Relaxed structures from a DFT study of (2,4-dimethylpentadienyl)(ethylcyclopentadienyl)ruthenium adsorbed on amorphous Si3N4 with 4.3 NH2 and 4.3 NH per nm²

They can include metastable forms and reference structures, such as a clean host or a free molecule. Learned potentials proposed many of the starting structures, and made any amorphous part.

A slab (C14H48N46RuSi31), relaxed in r2SCAN+rVV10 with the first 39 atoms held:
140
Lattice="10.7284 0 0 0.5929 10.8538 0 0 0 33" pbc="T T F"
H 2.188 4.547 5
H 5.754 2.33 5.18
H 10.494 4.261 5.169
H 3.997 7.335 5.398
H 6.981 8.052 5.417
H 3.483 2.948 5.589
H 6.258 10.457 5.727
H 5.228 4.859 5.786
Si 1.007 4.577 5.898
H 1.956 8.568 6.009
H 10.335 1.802 6.179
N 3.734 6.919 6.282
Si 5.192 1.868 6.478
N 3.711 2.662 6.536
N 8.811 6.255 6.483
H 2.967 10.382 6.474
N 5.474 0.144 6.553
H 8.732 0.884 6.606
H 11.187 8.916 6.608
N 0.959 6.191 6.706
Si 7.428 7.49 6.714
N 8.138 0.096 6.828
Si 4.791 5.75 6.882
Si 2.231 7.385 6.867
N 10.335 8.554 7.019
N 1.193 3.546 7.276
Si 10.277 6.88 7.401
N 3.258 10.443 7.433
Si 10.619 2.415 7.501
N 6.178 6.616 7.522
Si 6.697 0.455 7.707
N 6.376 2.136 7.84
Si 2.889 3.427 7.774
Si 9.291 9.658 7.783
Si 8.696 4.95 7.914
N 7.897 8.588 7.904
N 9.094 3.269 7.985
N 3.942 4.813 8.137
N 2.371 7.853 8.543
Si 2.266 0.796 8.617
N 0.544 1.137 8.553
Si 3.489 9.258 8.627
Si 7.497 3.028 8.838
N 9.792 5.972 8.785
N 7.276 4.741 8.896
N 3.064 2.27 9.014
N 4.983 8.622 8.995
Si 6.639 8.92 9.039
Si 6.424 6.2 9.218
N 7.104 10.533 9.343
N 9.649 10.535 9.304
Si 3.919 5.09 9.825
N 3.439 10.558 9.804
Si 10.529 0.276 9.888
Si 1.973 7.057 10.101
N 7.022 7.597 10.113
N 5.013 6.277 10.246
N 2.299 5.334 10.286
Si 10.033 5.749 10.44
N 7.789 2.453 10.456
Si 8.434 10.346 10.5
Si 3.642 2.451 10.644
N 4.63 3.787 10.601
Si 4.717 7.94 10.614
N 0.974 9.688 10.594
N 10.518 4.115 10.787
N 0.388 7.051 10.752
N 3.042 7.991 11.135
N 4.743 1.271 11.251
N 10.484 1.363 11.256
Si 9.437 2.78 11.27
N 8.98 8.87 11.336
Si 4.388 10.703 11.26
H 5.155 3.997 11.444
Si 1.428 4.256 11.409
Si 10.65 8.579 11.401
Si 6.456 1.766 11.538
N 8.729 6.036 11.514
Si 7.935 7.529 11.544
N 2.223 2.709 11.635
N 5.258 9.272 11.598
Si 2.154 9.372 11.817
N 7.388 0.381 11.898
Si 1.258 1.386 12.246
H 8.593 5.342 12.242
N 2.955 10.831 12.304
H 5.839 9.134 12.419
H 7.841 10.649 12.709
N 6.223 2.878 12.817
N 9.046 3.238 12.902
N 0.869 8.814 12.86
N 1.287 4.917 12.992
H 0.989 5.881 13.048
H 6.982 3.456 13.147
H 4.405 5.164 13.142
N 7.119 7.749 13.055
H 5.441 2.785 13.444
H 9.898 3.57 13.355
H 6.454 7.047 13.357
H 8.693 2.473 13.467
H 0.975 8.13 13.597
H 2.022 4.755 13.67
H 3.314 7.497 13.776
H 7.755 7.929 13.822
N 0.7 1.653 13.853
C 4.644 5.742 14.022
H 10.632 1.067 14.076
C 4.064 6.994 14.366
H 1.408 1.497 14.559
H 3.294 9.829 14.704
C 5.598 5.407 15.042
H 3.39 2.784 15.099
H 6.23 4.532 15.066
H 1.782 3.453 15.585
C 4.646 7.458 15.588
C 2.85 3.473 15.748
H 2.294 8.922 15.838
C 3.194 9.534 15.751
H 0.886 4.997 15.901
Ru 3.609 5.497 15.939
C 5.589 6.463 16.005
H 1.064 6.794 15.966
H 5.314 9.406 16.066
C 1.485 5.829 16.244
C 4.426 8.786 16.246
H 3.038 10.444 16.334
H 5.149 2.45 16.637
H 6.22 6.526 16.88
C 3.422 3.656 17.042
H 4.379 8.643 17.33
C 4.583 2.813 17.496
C 2.155 5.816 17.506
C 3.003 4.73 17.884
H 1.939 7.925 17.857
H 4.221 1.935 18.041
H 5.26 3.363 18.152
C 2.1 7.007 18.423
H 3.555 4.855 18.812
H 3.014 7.116 19.011
H 1.262 6.904 19.119

A slab (C14H48N46RuSi31), relaxed in r2SCAN+rVV10 with the first 39 atoms held:
140
Lattice="10.7284 0 0 0.5929 10.8538 0 0 0 33" pbc="T T F"
H 2.188 4.547 5
H 5.754 2.33 5.18
H 10.494 4.261 5.169
H 3.997 7.335 5.398
H 6.981 8.052 5.417
H 3.483 2.948 5.589
H 6.258 10.457 5.727
H 5.228 4.859 5.786
Si 1.007 4.577 5.898
H 1.956 8.568 6.009
H 10.335 1.802 6.179
N 3.734 6.919 6.282
Si 5.192 1.868 6.478
N 3.711 2.662 6.536
N 8.811 6.255 6.483
H 2.967 10.382 6.474
N 5.474 0.144 6.553
H 8.732 0.884 6.606
H 11.187 8.916 6.608
N 0.959 6.191 6.706
Si 7.428 7.49 6.714
N 8.138 0.096 6.828
Si 4.791 5.75 6.882
Si 2.231 7.385 6.867
N 10.335 8.554 7.019
N 1.193 3.546 7.276
Si 10.277 6.88 7.401
N 3.258 10.443 7.433
Si 10.619 2.415 7.501
N 6.178 6.616 7.522
Si 6.697 0.455 7.707
N 6.376 2.136 7.84
Si 2.889 3.427 7.774
Si 9.291 9.658 7.783
Si 8.696 4.95 7.914
N 7.897 8.588 7.904
N 9.094 3.269 7.985
N 3.942 4.813 8.137
N 2.371 7.853 8.543
Si 2.266 0.797 8.617
N 0.545 1.14 8.558
Si 3.485 9.261 8.63
Si 7.498 3.027 8.84
N 9.794 5.97 8.782
N 7.278 4.742 8.901
N 3.079 2.265 9.003
N 4.981 8.626 8.991
Si 6.638 8.922 9.038
Si 6.423 6.2 9.216
N 7.107 10.532 9.343
N 9.653 10.534 9.309
Si 3.925 5.085 9.828
N 3.432 10.56 9.807
Si 10.536 0.274 9.899
Si 1.97 7.058 10.099
N 7.02 7.597 10.111
N 5.012 6.279 10.246
N 2.307 5.335 10.305
Si 10.03 5.746 10.437
N 7.793 2.45 10.459
Si 8.437 10.339 10.502
Si 3.658 2.45 10.63
N 4.654 3.784 10.596
Si 4.715 7.944 10.608
N 0.966 9.68 10.602
N 0.386 7.044 10.749
N 10.508 4.11 10.78
N 3.04 7.995 11.123
N 4.742 1.265 11.248
N 10.509 1.357 11.274
Si 9.45 2.757 11.269
N 8.977 8.86 11.346
Si 4.377 10.702 11.269
Si 1.421 4.242 11.389
Si 10.648 8.568 11.41
Si 6.459 1.76 11.541
H 5.119 4.006 11.472
N 8.744 6.043 11.529
Si 7.923 7.526 11.546
N 2.232 2.716 11.595
N 5.254 9.273 11.594
Si 2.146 9.363 11.822
N 7.394 0.376 11.898
H 8.489 5.299 12.167
Si 1.306 1.401 12.277
N 2.941 10.815 12.316
H 5.815 9.134 12.429
H 7.861 10.65 12.715
N 6.213 2.86 12.838
N 9.061 3.208 12.908
N 0.877 8.781 12.867
N 1.218 4.824 13.012
N 7.073 7.712 13.041
H 0.766 5.726 13.098
H 7.024 3.322 13.232
H 3.301 6.97 13.236
H 9.844 3.727 13.301
H 6.345 7.051 13.289
H 8.875 2.417 13.514
H 5.51 2.61 13.517
H 2.009 4.811 13.649
H 1.017 8.058 13.559
H 4.678 4.739 13.797
H 7.678 7.828 13.844
N 1.008 1.735 13.924
C 3.933 6.822 14.099
H 0.708 2.658 14.196
C 4.684 5.647 14.385
H 0.593 1.012 14.493
H 7.968 5.183 14.612
C 4.231 7.782 15.123
H 3.841 8.789 15.172
C 5.452 5.857 15.573
H 2.739 3.253 15.703
C 7.882 5.235 15.699
H 0.899 7.607 15.656
H 6.199 3.891 15.867
H 0.498 5.859 15.914
H 1.219 4.192 15.959
Ru 3.261 6.048 16.032
H 8.176 6.239 16.014
C 5.163 7.185 16.026
H 8.597 4.528 16.125
C 1.184 6.667 16.127
C 2.277 4.119 16.171
C 6.456 4.915 16.156
H 5.599 7.657 16.895
H 6.406 4.952 17.248
H 1.893 8.963 17.29
H 4.39 3.045 17.415
C 2.799 4.483 17.449
C 1.797 6.823 17.407
C 2.48 5.742 18.043
C 3.807 3.61 18.144
C 1.878 8.181 18.051
H 2.767 8.287 18.676
H 0.998 8.354 18.678
H 3.295 2.882 18.782
H 4.492 4.185 18.77
H 3.001 5.983 18.966

A slab (C14H48N46RuSi31), relaxed in r2SCAN+rVV10 with the first 39 atoms held:
140
Lattice="10.7284 0 0 0.5929 10.8538 0 0 0 33" pbc="T T F"
H 2.188 4.547 5
H 5.754 2.33 5.18
H 10.494 4.261 5.169
H 3.997 7.335 5.398
H 6.981 8.052 5.417
H 3.483 2.948 5.589
H 6.258 10.457 5.727
H 5.228 4.859 5.786
Si 1.007 4.577 5.898
H 1.956 8.568 6.009
H 10.335 1.802 6.179
N 3.734 6.919 6.282
Si 5.192 1.868 6.478
N 3.711 2.662 6.536
N 8.811 6.255 6.483
H 2.967 10.382 6.474
N 5.474 0.144 6.553
H 8.732 0.884 6.606
H 11.187 8.916 6.608
N 0.959 6.191 6.706
Si 7.428 7.49 6.714
N 8.138 0.096 6.828
Si 4.791 5.75 6.882
Si 2.231 7.385 6.867
N 10.335 8.554 7.019
N 1.193 3.546 7.276
Si 10.277 6.88 7.401
N 3.258 10.443 7.433
Si 10.619 2.415 7.501
N 6.178 6.616 7.522
Si 6.697 0.455 7.707
N 6.376 2.136 7.84
Si 2.889 3.427 7.774
Si 9.291 9.658 7.783
Si 8.696 4.95 7.914
N 7.897 8.588 7.904
N 9.094 3.269 7.985
N 3.942 4.813 8.137
N 2.371 7.853 8.543
Si 2.26 0.794 8.616
N 0.538 1.138 8.562
Si 3.485 9.261 8.628
Si 7.496 3.03 8.839
N 9.806 5.957 8.787
N 7.274 4.741 8.89
N 3.078 2.259 8.994
N 4.978 8.626 8.995
Si 6.637 8.917 9.037
Si 6.425 6.201 9.216
N 7.099 10.531 9.344
N 9.64 10.518 9.318
Si 3.918 5.098 9.822
N 3.424 10.558 9.809
Si 10.52 0.269 9.896
Si 1.963 7.068 10.099
N 7.034 7.593 10.097
N 5.013 6.284 10.247
N 2.291 5.347 10.263
N 7.787 2.462 10.461
Si 10.039 5.742 10.452
Si 8.419 10.336 10.513
Si 3.653 2.447 10.619
N 4.63 3.793 10.598
Si 4.703 7.945 10.612
N 0.963 9.683 10.605
N 10.531 4.114 10.842
N 11.109 7.056 10.76
N 3.034 7.993 11.139
N 4.741 1.27 11.239
N 10.474 1.353 11.271
Si 9.432 2.775 11.281
Si 4.38 10.707 11.262
Si 1.474 4.261 11.395
Si 10.633 8.576 11.415
N 8.954 8.862 11.383
Si 6.448 1.778 11.544
H 5.077 4.025 11.478
N 8.723 6.023 11.505
N 2.22 2.688 11.572
Si 7.907 7.505 11.55
N 5.26 9.278 11.586
Si 2.148 9.37 11.826
N 7.382 0.391 11.9
Si 1.266 1.397 12.221
H 8.576 5.324 12.224
N 2.944 10.832 12.317
H 5.784 9.113 12.44
H 7.842 10.675 12.723
N 6.189 2.86 12.842
N 8.999 3.199 12.914
N 1.65 4.98 12.949
N 0.862 8.823 12.869
H 1.382 5.949 13.042
N 6.993 7.612 13.017
H 6.28 6.903 13.148
H 6.909 3.468 13.199
H 8.571 2.44 13.435
H 5.361 2.791 13.409
H 9.831 3.472 13.427
H 0.962 8.155 13.619
H 1.337 4.437 13.743
N 0.779 1.828 13.827
H 7.553 7.657 13.869
H 10.229 6.718 14.085
H 9.677 9.832 14.145
H 10.693 1.322 14.153
H 1.518 1.691 14.506
H 8.812 5.736 14.588
C 9.579 6.43 14.907
H 7.057 9.785 14.852
C 9.279 9.838 15.152
H 1.245 9.931 15.388
H 7.249 5.81 15.513
H 1.415 7.013 15.539
C 7.904 9.79 15.523
H 1.43 5.374 16.17
C 10.22 6.285 16.175
C 0.987 6.366 16.306
C 7.217 6.526 16.323
Ru 8.841 7.953 16.269
C 10.078 9.846 16.335
C 0.838 10 16.401
H 0.193 1.322 16.527
H 6.217 6.906 16.519
C 0.649 0.476 17.044
H 1.733 0.605 17.023
H 1.278 9.181 16.978
C 7.844 9.762 16.956
H 1.297 6.741 17.284
C 9.448 6.17 17.37
C 9.183 9.791 17.45
C 8.038 6.373 17.483
H 6.944 9.745 17.552
H 0.325 0.519 18.086
H 10.006 6.168 18.303
H 9.473 9.8 18.491
H 6.621 7.265 18.823
C 7.465 6.575 18.859
H 7.09 5.626 19.253
H 8.205 6.966 19.56

A slab (H28N46Si31), relaxed in r2SCAN+rVV10 with the first 39 atoms held:
105
Lattice="10.7284 0 0 0.5929 10.8538 0 0 0 26" pbc="T T F"
H 2.188 4.547 5
H 5.754 2.33 5.18
H 10.494 4.261 5.169
H 3.997 7.335 5.398
H 6.981 8.052 5.417
H 3.483 2.948 5.589
H 6.258 10.457 5.727
H 5.228 4.859 5.786
Si 1.007 4.577 5.898
H 1.956 8.568 6.009
H 10.335 1.802 6.179
N 3.734 6.919 6.282
Si 5.192 1.868 6.478
N 3.711 2.662 6.536
N 8.811 6.255 6.483
H 2.967 10.382 6.474
N 5.474 0.144 6.553
H 8.732 0.884 6.606
H 11.187 8.916 6.608
N 0.959 6.191 6.706
Si 7.428 7.49 6.714
N 8.138 0.096 6.828
Si 4.791 5.75 6.882
Si 2.231 7.385 6.867
N 10.335 8.554 7.019
N 1.193 3.546 7.276
Si 10.277 6.88 7.401
N 3.258 10.443 7.433
Si 10.619 2.415 7.501
N 6.178 6.616 7.522
Si 6.697 0.455 7.707
N 6.376 2.136 7.84
Si 2.889 3.427 7.774
Si 9.291 9.658 7.783
Si 8.696 4.95 7.914
N 7.897 8.588 7.904
N 9.094 3.269 7.985
N 3.942 4.813 8.137
N 2.371 7.853 8.543
Si 2.26 0.795 8.617
N 0.538 1.136 8.561
Si 3.486 9.261 8.628
Si 7.497 3.029 8.837
N 9.801 5.96 8.785
N 7.272 4.739 8.889
N 3.072 2.263 9.001
N 4.979 8.625 8.999
Si 6.638 8.917 9.039
Si 6.425 6.198 9.215
N 7.101 10.531 9.344
N 9.644 10.518 9.316
Si 3.917 5.097 9.823
N 3.427 10.558 9.807
Si 10.524 0.268 9.898
Si 1.96 7.069 10.098
N 7.037 7.589 10.096
N 5.013 6.282 10.248
N 2.292 5.347 10.271
Si 10.039 5.743 10.447
N 7.79 2.459 10.457
Si 8.423 10.338 10.511
Si 3.647 2.448 10.627
N 4.624 3.793 10.601
Si 4.701 7.942 10.614
N 0.965 9.684 10.615
N 11.106 7.059 10.748
N 10.532 4.111 10.816
N 3.033 7.987 11.148
N 4.739 1.27 11.244
N 10.477 1.355 11.269
Si 9.439 2.778 11.274
Si 4.379 10.704 11.261
Si 1.458 4.263 11.397
Si 10.636 8.575 11.421
N 8.957 8.864 11.376
Si 6.451 1.777 11.538
H 5.093 4.014 11.474
N 8.72 6.017 11.501
Si 7.921 7.506 11.539
N 2.217 2.694 11.592
N 5.265 9.275 11.585
Si 2.143 9.364 11.842
N 7.384 0.391 11.9
Si 1.264 1.389 12.232
H 8.612 5.34 12.248
N 2.947 10.826 12.317
H 5.759 9.114 12.455
H 7.84 10.667 12.717
N 6.202 2.884 12.82
N 9.029 3.218 12.908
N 0.859 8.802 12.876
N 1.473 4.995 12.958
H 1.783 5.952 13.035
N 7.037 7.627 13.034
H 6.96 3.444 13.181
H 6.412 6.859 13.248
H 9.861 3.548 13.389
H 8.65 2.453 13.456
H 5.428 2.753 13.451
H 0.952 8.107 13.603
H 1.775 4.434 13.739
N 0.778 1.777 13.845
H 7.63 7.787 13.838
H 10.674 1.283 14.141
H 1.505 1.58 14.522

The free adsorbate (C14H20Ru), relaxed in r2SCAN+rVV10:
35
C14H20Ru
Ru 0.028 -0.575 -0.418
C 2.009 0.384 -0.353
C 1.066 1.377 -0.773
C 0.825 2.697 -0.106
C -0.395 3.442 -0.631
C 0.493 0.913 -1.999
C 1.076 -0.335 -2.339
C 2.021 -0.669 -1.317
H 2.637 0.449 0.524
H 0.736 2.544 0.973
H 1.714 3.324 -0.246
H -1.293 2.827 -0.558
H -0.267 3.717 -1.68
H -0.563 4.359 -0.066
H -0.274 1.418 -2.566
H 0.839 -0.929 -3.208
H 2.644 -1.551 -1.294
C -0.735 -2.589 -0.624
C -0.164 -2.417 0.673
C 0.997 -3.262 1.124
C -0.578 -1.347 1.524
C -1.419 -0.255 1.153
C -1.467 0.931 2.076
C -2.09 -0.235 -0.109
H -0.191 -3.27 -1.274
H -1.804 -2.619 -0.774
H 1.564 -3.621 0.265
H 0.633 -4.143 1.664
H 1.672 -2.715 1.784
H -0.023 -1.231 2.451
H -0.551 1.035 2.662
H -2.304 0.828 2.773
H -1.628 1.852 1.515
H -2.698 -1.065 -0.438
H -2.508 0.73 -0.387
